Relaxed point defects in TiVC (I-42d)

Each is one defect in a periodic cell, named by the atoms that it adds and removes. Nearby atoms may have rearranged, and its site needn't be the most stable one. Unless it was free, the lattice is the bulk crystal's, which may come from another functional.

One interstitial Cu atom (C24CuTi24V24), relaxed in r2SCAN with the lattice free:
73
Lattice="6.9262 -6.9252 0 6.9315 6.9304 0 -3.4657 -3.4652 9.0789" pbc="T T T"
C 5.092 -5.181 0.724
C 1.839 -1.751 0.724
V 3.87 -1.79 0.733
Ti 6.654 -1.724 0.747
C 8.751 -1.718 0.746
C 5.111 1.716 0.746
Ti 7.208 1.723 0.747
V 9.992 1.789 0.733
Ti 7.214 -5.259 0.788
V 10.77 -1.74 0.759
V 3.092 1.738 0.759
Ti 6.648 5.257 0.788
V 2.091 -0.393 2.154
V 11.771 0.391 2.154
Ti 5.182 -3.758 2.259
Ti 1.749 -3.174 2.259
Ti 8.697 -3.154 2.256
C 5.229 -1.664 2.266
C 12.139 -1.673 2.307
V 8.719 -0.362 2.255
V 5.143 0.361 2.255
C 1.723 1.671 2.307
C 8.633 1.662 2.266
Ti 5.165 3.152 2.256
Cu 0.002 -0.003 3.026
C 5.257 -5.21 3.74
C 1.673 -1.722 3.74
Ti 3.155 -5.169 3.783
Ti 3.775 -1.763 3.783
V 6.569 -1.794 3.784
C 8.594 -1.702 3.774
Ti 10.688 -1.739 3.786
Ti 3.174 1.738 3.786
C 5.268 1.7 3.774
V 7.293 1.792 3.784
V 7.323 -4.837 3.893
V -0.393 -2.095 3.893
Ti 5.266 -6.644 5.261
C 1.721 -5.108 5.29
C 8.678 -5.093 5.325
V 5.183 -3.844 5.286
V 1.748 -3.088 5.286
V 8.729 -3.063 5.308
C -1.747 -1.839 5.325
C 5.209 -1.824 5.29
Ti 1.665 -0.289 5.261
Ti 8.651 -0.276 5.29
Ti 5.211 0.274 5.29
V 5.133 3.061 5.308
V 3.836 -8.642 6.815
Ti 0.291 -5.19 6.805
V 3.1 -5.217 6.793
C 5.12 -5.212 6.793
Ti 7.225 -5.179 6.826
Ti -0.295 -1.753 6.826
C 1.81 -1.72 6.793
V 3.831 -1.715 6.793
Ti 6.64 -1.742 6.805
C 8.746 -1.708 6.809
V 3.095 1.71 6.815
C 5.116 1.706 6.809
C 5.18 -8.577 8.337
V 1.738 -7.295 8.315
V 5.188 -6.556 8.32
C 1.756 -5.276 8.304
Ti -1.718 -3.765 8.307
Ti 5.197 -3.755 8.302
Ti 1.733 -3.177 8.302
Ti 8.649 -3.168 8.307
C 5.174 -1.656 8.304
V 1.743 -0.376 8.32
V 5.192 0.363 8.315
C 1.751 1.645 8.337
